Relaxed structures from a DFT study of interstitial Ti at the 90° Shockley partial in Si (Fd-3m)

They can include metastable forms and reference structures, such as a clean host or a free molecule. Learned potentials proposed many of the starting structures, and made any amorphous part.

The defect in the dipole's cell (Si576Ti, charge +1, net moment 3 μB), relaxed in r2SCAN:
577
Lattice="18.8602 -18.9094 0.0129 21.0645 18.9094 -0.0214 0 0 15.3992" pbc="T T T"
Si 19.642 -16.15 0.017
Si 21.83 -15.348 0.019
Si 15.073 -12.995 0.014
Si 21.739 -12.992 0.014
Si 17.295 -12.203 0.016
Si 23.924 -12.164 0.013
Si 10.551 -9.858 0.016
Si 17.262 -9.838 0.013
Si 23.898 -9.822 0.01
Si 19.487 -9.056 0.012
Si 19.515 -6.696 0.013
Si 26.126 -6.704 0.005
Si 8.26 -5.88 0.009
Si 15.071 -5.896 0.006
Si 21.742 -5.911 0.011
Si 28.34 -5.943 0.028
Si 21.839 -3.554 0.013
Si 15.167 -3.53 0.005
Si 3.68 -2.756 0.019
Si 17.44 -2.757 0.007
Si 24.071 -2.77 0.011
Si 17.735 -0.408 0.015
Si 1.083 0.397 0.028
Si 19.973 0.397 -0.001
Si 20.258 2.746 0.005
Si 34.02 2.702 0.017
Si 7.34 2.791 0.001
Si 13.744 2.895 0.017
Si 22.509 3.545 0.004
Si 15.953 3.605 0.008
Si 36.229 3.55 0.002
Si 29.362 5.846 0.013
Si 16.016 5.941 0.01
Si 22.618 5.903 0.003
Si 31.614 6.649 -0.001
Si 18.226 6.711 0.004
Si 24.863 6.679 0.005
Si 24.895 9.048 0.001
Si 11.644 9.061 -0.008
Si 18.248 9.057 0.005
Si 13.849 9.824 0.025
Si 20.456 9.849 -0.001
Si 27.129 9.834 0.014
Si 20.423 12.205 -0.004
Si 27.104 12.209 0.001
Si 16.022 12.938 -0.011
Si 22.631 12.995 -0.006
Si 22.537 15.354 -0.008
Si 18.106 16.133 -0.012
Si 28.395 -3.596 0.058
Si 3.349 -0.397 0.08
Si 7.63 0.428 0.071
Si 26.969 2.697 0.054
Si 29.338 3.453 0.071
Si 13.828 12.158 0.058
Si 30.604 -2.857 0.159
Si 13.349 0.613 0.264
Si 31.138 -0.615 0.668
Si 11.135 0.617 1.255
Si 33.343 -0.607 1.664
Si 11.72 -3.422 1.806
Si 10.579 2.868 1.76
Si 16.326 -16.146 1.94
Si 18.527 -15.345 1.942
Si 18.424 -12.988 1.938
Si 25.025 -12.961 1.923
Si 13.9 -12.253 1.937
Si 20.632 -12.199 1.937
Si 13.894 -9.861 1.929
Si 20.598 -9.843 1.934
Si 27.187 -9.822 1.909
Si 16.134 -9.063 1.939
Si 29.406 -9.1 1.928
Si 9.434 -9.036 1.942
Si 22.806 -9.046 1.936
Si 29.403 -6.781 1.938
Si 16.165 -6.687 1.942
Si 22.832 -6.696 1.935
Si 9.436 -6.632 1.929
Si 18.412 -5.91 1.939
Si 25.048 -5.915 1.93
Si 11.688 -5.821 1.869
Si 25.135 -3.564 1.935
Si 4.834 -3.533 1.948
Si 18.513 -3.546 1.943
Si 33.751 -2.898 1.929
Si 20.763 -2.757 1.935
Si 14.057 -2.7 1.909
Si 21.033 -0.405 1.92
Si 27.608 -0.436 1.912
Si 23.302 0.384 1.88
Si 37.711 0.403 1.912
Si 23.599 2.733 1.924
Si 4.076 2.76 1.933
Si 16.967 2.755 1.937
Si 32.74 3.387 1.931
Si 19.193 3.546 1.934
Si 6.228 3.607 1.905
Si 12.712 3.73 1.922
Si 32.723 5.803 1.92
Si 19.298 5.901 1.929
Si 25.991 5.89 1.925
Si 12.736 6.037 1.932
Si 14.95 6.739 1.935
Si 21.522 6.698 1.928
Si 8.343 6.765 1.863
Si 28.27 9.036 1.936
Si 14.954 9.066 1.946
Si 21.556 9.058 1.926
Si 17.153 9.847 1.93
Si 23.781 9.846 1.924
Si 17.119 12.189 1.928
Si 23.756 12.212 1.922
Si 19.31 12.988 1.922
Si 25.979 13.011 1.926
Si 19.213 15.338 1.914
Si 21.397 16.143 1.915
Si 21.082 18.501 1.924
Si 31.594 -6.014 2.021
Si 27.351 -2.793 1.973
Si 7.057 -2.704 1.956
Si 14.529 -0.373 2.01
Si 4.479 0.414 2
Si 16.746 0.401 1.963
Si 30.396 2.635 2.034
Si 25.879 3.516 1.976
Si 28.256 6.636 1.96
Si 31.579 -3.69 2.093
Si 6.792 -0.338 2.107
Si 29.807 0.333 2.324
Si 11.234 -0.341 3.463
Si 34.258 0.337 3.677
Si 9.469 3.683 3.696
Si 26.089 -9.073 3.841
Si 12.778 -9.029 3.846
Si 12.793 -6.629 3.824
Si 10.659 -2.647 3.754
Si 24.289 -0.411 3.834
Si 36.569 -0.418 3.783
Si 1.103 0.404 3.845
Si 26.506 0.365 3.797
Si 33.994 2.703 3.827
Si 13.685 2.783 3.828
Si 36.216 3.534 3.834
Si 22.627 5.906 3.849
Si 9.451 6.007 3.765
Si 24.872 6.691 3.85
Si 24.91 9.066 3.846
Si 20.414 12.194 3.847
Si 27.147 12.256 3.845
Si 22.62 12.986 3.845
Si 22.519 15.342 3.839
Si 18.11 16.145 3.837
Si 19.649 -16.146 3.867
Si 21.834 -15.343 3.869
Si 15.067 -13.01 3.857
Si 21.735 -12.993 3.862
Si 17.291 -12.213 3.86
Si 23.927 -12.196 3.858
Si 10.55 -9.867 3.861
Si 23.89 -9.854 3.857
Si 17.263 -9.849 3.859
Si 19.489 -9.062 3.859
Si 19.52 -6.702 3.858
Si 26.092 -6.747 3.854
Si 28.307 -6.046 3.858
Si 15.054 -5.869 3.864
Si 21.744 -5.908 3.858
Si 8.323 -5.8 3.863
Si 28.332 -3.74 3.873
Si 21.845 -3.554 3.856
Si 34.82 -3.613 3.88
Si 15.126 -3.493 3.871
Si 8.311 -3.386 3.854
Si 3.655 -2.765 3.863
Si 24.071 -2.765 3.855
Si 17.419 -2.744 3.869
Si 3.335 -0.405 3.869
Si 17.719 -0.394 3.925
Si 13.431 0.426 3.902
Si 19.989 0.395 3.879
Si 20.266 2.747 3.858
Si 26.996 2.689 3.893
Si 7.295 2.893 3.857
Si 22.514 3.542 3.852
Si 15.902 3.554 3.857
Si 29.361 5.825 3.913
Si 15.993 5.906 3.859
Si 31.612 6.638 3.853
Si 18.208 6.688 3.853
Si 11.643 6.772 3.853
Si 18.238 9.038 3.85
Si 11.639 9.091 3.861
Si 13.857 9.815 3.879
Si 20.445 9.838 3.851
Si 27.151 9.863 3.853
Si 13.843 12.137 3.911
Si 16.02 12.954 3.862
Si 30.465 -2.875 4.026
Si 29.33 3.426 3.975
Si 7.704 0.603 4.123
Si 29.908 -0.624 4.531
Si 9.907 0.608 5.124
Si 27.698 -0.622 5.533
Si 10.446 2.851 5.628
Si 11.71 -3.432 5.739
Si 33.419 -0.432 5.71
Si 37.699 0.395 5.703
Si 8.357 6.746 5.715
Si 21.104 18.509 5.741
Si 16.305 -16.155 5.783
Si 18.512 -15.356 5.79
Si 18.415 -12.998 5.789
Si 25.024 -12.946 5.797
Si 13.945 -12.204 5.781
Si 20.624 -12.208 5.788
Si 20.588 -9.853 5.787
Si 13.917 -9.828 5.769
Si 27.195 -9.831 5.761
Si 22.796 -9.063 5.781
Si 29.4 -9.068 5.796
Si 9.432 -9.043 5.787
Si 16.153 -9.047 5.781
Si 16.181 -6.68 5.778
Si 22.816 -6.717 5.784
Si 29.398 -6.746 5.805
Si 9.435 -6.642 5.784
Si 31.602 -6.004 5.844
Si 18.425 -5.906 5.782
Si 25.026 -5.948 5.778
Si 11.682 -5.829 5.763
Si 25.088 -3.613 5.782
Si 4.818 -3.549 5.779
Si 18.53 -3.548 5.781
Si 27.297 -2.902 5.774
Si 20.78 -2.753 5.783
Si 33.705 -2.795 5.783
Si 7.027 -2.707 5.77
Si 14.017 -2.695 5.819
Si 21.061 -0.404 5.795
Si 4.318 0.408 5.821
Si 16.588 0.407 5.849
Si 23.299 0.401 5.779
Si 16.951 2.749 5.786
Si 23.598 2.75 5.782
Si 4.08 2.772 5.782
Si 19.185 3.54 5.778
Si 25.87 3.531 5.781
Si 32.866 3.511 5.781
Si 6.236 3.629 5.8
Si 12.659 3.583 5.755
Si 12.704 5.928 5.763
Si 19.294 5.898 5.778
Si 25.976 5.898 5.78
Si 32.789 5.884 5.771
Si 14.916 6.695 5.785
Si 21.521 6.69 5.774
Si 28.231 6.669 5.805
Si 14.938 9.034 5.8
Si 21.555 9.05 5.773
Si 28.26 9.055 5.784
Si 17.145 9.815 5.777
Si 23.779 9.839 5.771
Si 17.122 12.157 5.772
Si 23.75 12.203 5.767
Si 19.306 12.986 5.771
Si 25.971 12.997 5.768
Si 19.217 15.344 5.765
Si 21.404 16.146 5.766
Si 31.581 -3.681 5.898
Si 6.527 -0.373 5.883
Si 14.265 -0.334 5.949
Si 30.644 2.679 5.88
Si 31.236 0.371 6.165
Si 9.814 -0.372 7.309
Si 26.777 0.326 7.543
Si 10.409 -2.679 7.596
Si 24.454 -0.415 7.643
Si 34.521 0.371 7.598
Si 27.04 2.686 7.649
Si 9.465 3.675 7.588
Si 9.442 5.997 7.642
Si 19.642 -16.15 7.717
Si 21.83 -15.348 7.719
Si 15.076 -12.994 7.711
Si 21.739 -12.991 7.713
Si 17.297 -12.2 7.715
Si 23.924 -12.163 7.712
Si 10.552 -9.858 7.713
Si 17.264 -9.835 7.712
Si 23.899 -9.822 7.709
Si 19.49 -9.052 7.711
Si 12.788 -9.049 7.696
Si 26.107 -9.041 7.687
Si 12.816 -6.663 7.674
Si 19.519 -6.692 7.712
Si 26.127 -6.702 7.702
Si 8.26 -5.879 7.707
Si 15.072 -5.895 7.705
Si 21.747 -5.904 7.709
Si 28.339 -5.935 7.725
Si 28.386 -3.59 7.733
Si 34.81 -3.635 7.682
Si 8.185 -3.507 7.697
Si 15.168 -3.529 7.705
Si 21.851 -3.545 7.711
Si 3.68 -2.756 7.719
Si 17.442 -2.756 7.706
Si 24.086 -2.756 7.703
Si 17.739 -0.407 7.716
Si 36.729 -0.412 7.66
Si 1.083 0.397 7.728
Si 19.979 0.397 7.7
Si 20.255 2.746 7.706
Si 34.027 2.707 7.704
Si 7.34 2.79 7.701
Si 13.744 2.895 7.717
Si 29.343 3.439 7.735
Si 22.502 3.545 7.701
Si 15.953 3.606 7.708
Si 36.233 3.552 7.7
Si 29.369 5.836 7.715
Si 16.016 5.941 7.71
Si 22.616 5.904 7.705
Si 11.647 6.738 7.683
Si 18.226 6.711 7.704
Si 24.858 6.688 7.701
Si 31.615 6.65 7.693
Si 11.645 9.06 7.691
Si 18.249 9.056 7.705
Si 24.893 9.054 7.701
Si 13.85 9.823 7.725
Si 20.456 9.849 7.699
Si 27.128 9.837 7.708
Si 20.423 12.205 7.696
Si 27.103 12.211 7.698
Si 16.022 12.94 7.688
Si 22.631 12.995 7.695
Si 22.537 15.354 7.692
Si 18.106 16.133 7.688
Si 3.348 -0.397 7.78
Si 7.63 0.428 7.771
Si 13.828 12.156 7.756
Si 30.597 -2.855 7.855
Si 13.348 0.613 7.963
Si 31.142 -0.61 8.347
Si 11.135 0.617 8.954
Si 33.342 -0.607 9.355
Si 11.72 -3.421 9.505
Si 10.578 2.868 9.46
Si 25.881 3.519 9.549
Si 16.327 -16.146 9.638
Si 18.528 -15.344 9.643
Si 18.425 -12.988 9.637
Si 25.025 -12.96 9.623
Si 13.903 -12.25 9.634
Si 20.632 -12.198 9.636
Si 13.896 -9.858 9.628
Si 20.598 -9.842 9.633
Si 27.187 -9.822 9.607
Si 16.136 -9.061 9.638
Si 29.405 -9.1 9.627
Si 9.435 -9.032 9.638
Si 22.807 -9.044 9.635
Si 29.402 -6.78 9.632
Si 16.167 -6.685 9.641
Si 22.834 -6.694 9.633
Si 9.437 -6.629 9.628
Si 18.414 -5.908 9.638
Si 25.05 -5.912 9.627
Si 11.689 -5.819 9.568
Si 25.14 -3.56 9.629
Si 4.834 -3.532 9.648
Si 18.517 -3.545 9.642
Si 33.751 -2.897 9.626
Si 20.768 -2.755 9.633
Si 14.057 -2.7 9.608
Si 21.048 -0.405 9.619
Si 27.627 -0.427 9.587
Si 23.325 0.382 9.57
Si 37.711 0.403 9.612
Si 23.602 2.733 9.617
Si 4.076 2.76 9.633
Si 16.966 2.756 9.638
Si 32.748 3.393 9.617
Si 19.193 3.547 9.635
Si 6.227 3.607 9.605
Si 12.712 3.73 9.622
Si 32.728 5.809 9.614
Si 19.298 5.902 9.63
Si 25.992 5.893 9.617
Si 12.735 6.037 9.632
Si 14.95 6.739 9.635
Si 21.522 6.698 9.629
Si 28.255 6.65 9.645
Si 8.343 6.765 9.562
Si 28.269 9.046 9.63
Si 14.954 9.066 9.646
Si 21.556 9.058 9.627
Si 17.153 9.847 9.629
Si 23.781 9.845 9.627
Si 17.119 12.189 9.626
Si 23.757 12.211 9.624
Si 19.31 12.988 9.622
Si 25.979 13.011 9.625
Si 19.213 15.338 9.613
Si 21.397 16.143 9.615
Si 21.082 18.502 9.625
Si 31.594 -6.015 9.72
Si 27.356 -2.784 9.658
Si 7.057 -2.704 9.655
Si 14.529 -0.372 9.71
Si 4.479 0.414 9.7
Si 16.746 0.402 9.662
Si 30.406 2.646 9.71
Si 31.579 -3.69 9.784
Si 6.792 -0.338 9.806
Si 29.822 0.345 10.009
Si 11.234 -0.341 11.162
Si 34.253 0.332 11.372
Si 9.469 3.683 11.395
Si 26.09 -9.073 11.54
Si 12.784 -9.022 11.544
Si 12.796 -6.624 11.523
Si 24.072 -2.767 11.55
Si 10.659 -2.647 11.453
Si 24.29 -0.413 11.541
Si 36.568 -0.419 11.482
Si 1.103 0.405 11.545
Si 26.506 0.376 11.467
Si 33.993 2.698 11.514
Si 13.685 2.783 11.528
Si 26.957 2.761 11.491
Si 22.522 3.541 11.547
Si 36.216 3.534 11.533
Si 22.63 5.904 11.549
Si 9.451 6.007 11.465
Si 24.877 6.681 11.548
Si 31.623 6.657 11.545
Si 24.913 9.06 11.548
Si 20.414 12.194 11.547
Si 27.147 12.257 11.545
Si 22.621 12.985 11.545
Si 22.52 15.342 11.54
Si 18.11 16.144 11.537
Si 19.649 -16.146 11.568
Si 21.834 -15.343 11.569
Si 15.066 -13.01 11.555
Si 21.735 -12.993 11.562
Si 17.291 -12.214 11.56
Si 23.927 -12.196 11.557
Si 10.556 -9.853 11.559
Si 23.89 -9.853 11.556
Si 17.263 -9.849 11.558
Si 19.488 -9.062 11.558
Si 19.519 -6.703 11.557
Si 26.092 -6.746 11.55
Si 28.309 -6.049 11.554
Si 15.057 -5.867 11.564
Si 21.744 -5.91 11.557
Si 8.323 -5.8 11.562
Si 28.335 -3.74 11.555
Si 21.844 -3.555 11.555
Si 34.82 -3.615 11.576
Si 15.127 -3.491 11.57
Si 8.311 -3.385 11.553
Si 3.655 -2.766 11.563
Si 17.42 -2.743 11.567
Si 3.335 -0.405 11.569
Si 17.72 -0.394 11.622
Si 13.43 0.426 11.601
Si 19.991 0.395 11.572
Si 20.271 2.746 11.557
Si 7.295 2.893 11.556
Si 29.36 3.504 11.622
Si 15.901 3.554 11.558
Si 15.993 5.906 11.56
Si 29.368 5.877 11.604
Si 18.208 6.689 11.553
Si 11.643 6.772 11.553
Si 18.238 9.039 11.55
Si 11.639 9.092 11.56
Si 13.856 9.815 11.578
Si 20.445 9.838 11.551
Si 27.151 9.866 11.551
Si 13.842 12.137 11.609
Si 16.021 12.953 11.561
Si 30.468 -2.879 11.723
Si 7.704 0.603 11.823
Si 29.919 -0.609 12.211
Si 9.907 0.608 12.824
Si 27.667 -0.709 13.21
Si 10.446 2.851 13.328
Si 11.71 -3.432 13.439
Si 33.427 -0.441 13.409
Si 37.697 0.394 13.402
Ti 28.175 1.766 13.442
Si 8.357 6.747 13.415
Si 21.103 18.509 13.441
Si 16.302 -16.157 13.484
Si 18.51 -15.357 13.491
Si 18.414 -12.999 13.489
Si 25.024 -12.945 13.496
Si 13.945 -12.204 13.481
Si 20.623 -12.21 13.488
Si 20.586 -9.855 13.486
Si 13.916 -9.828 13.469
Si 27.195 -9.83 13.461
Si 22.794 -9.066 13.481
Si 29.4 -9.067 13.495
Si 9.434 -9.04 13.487
Si 16.152 -9.048 13.481
Si 16.179 -6.681 13.478
Si 22.811 -6.721 13.484
Si 29.398 -6.744 13.504
Si 9.435 -6.64 13.485
Si 25.023 -5.958 13.479
Si 31.602 -6.003 13.542
Si 18.424 -5.909 13.481
Si 11.683 -5.828 13.462
Si 18.527 -3.55 13.48
Si 25.066 -3.624 13.485
Si 4.819 -3.55 13.479
Si 27.292 -2.973 13.486
Si 20.776 -2.758 13.481
Si 33.711 -2.802 13.482
Si 7.028 -2.707 13.47
Si 14.018 -2.694 13.518
Si 21.049 -0.409 13.492
Si 4.318 0.408 13.521
Si 16.588 0.407 13.546
Si 23.283 0.396 13.475
Si 16.953 2.749 13.485
Si 23.595 2.738 13.48
Si 4.08 2.772 13.482
Si 19.188 3.539 13.477
Si 25.864 3.523 13.482
Si 32.888 3.521 13.478
Si 6.237 3.629 13.5
Si 12.659 3.583 13.455
Si 12.704 5.928 13.463
Si 19.295 5.898 13.477
Si 25.988 5.894 13.482
Si 32.784 5.894 13.47
Si 14.916 6.695 13.485
Si 21.523 6.689 13.474
Si 28.233 6.681 13.506
Si 14.937 9.035 13.499
Si 21.556 9.05 13.473
Si 28.26 9.064 13.485
Si 17.145 9.816 13.476
Si 23.781 9.835 13.471
Si 17.122 12.157 13.472
Si 23.751 12.201 13.467
Si 19.306 12.987 13.47
Si 25.972 12.996 13.469
Si 19.217 15.344 13.464
Si 21.404 16.146 13.465
Si 31.583 -3.679 13.598
Si 6.527 -0.373 13.583
Si 14.265 -0.333 13.647
Si 30.664 2.696 13.589
Si 31.237 0.362 13.883
Si 9.814 -0.372 15.009
Si 10.409 -2.68 15.296
Si 24.405 -0.428 15.347
Si 26.705 0.292 15.295
Si 34.518 0.368 15.301
Si 9.465 3.675 15.287
Si 9.442 5.998 15.341
Si 12.788 -9.05 15.396
Si 26.106 -9.043 15.387
Si 12.815 -6.664 15.374
Si 34.811 -3.636 15.386
Si 8.185 -3.507 15.397
Si 36.728 -0.413 15.36
Si 11.647 6.739 15.383
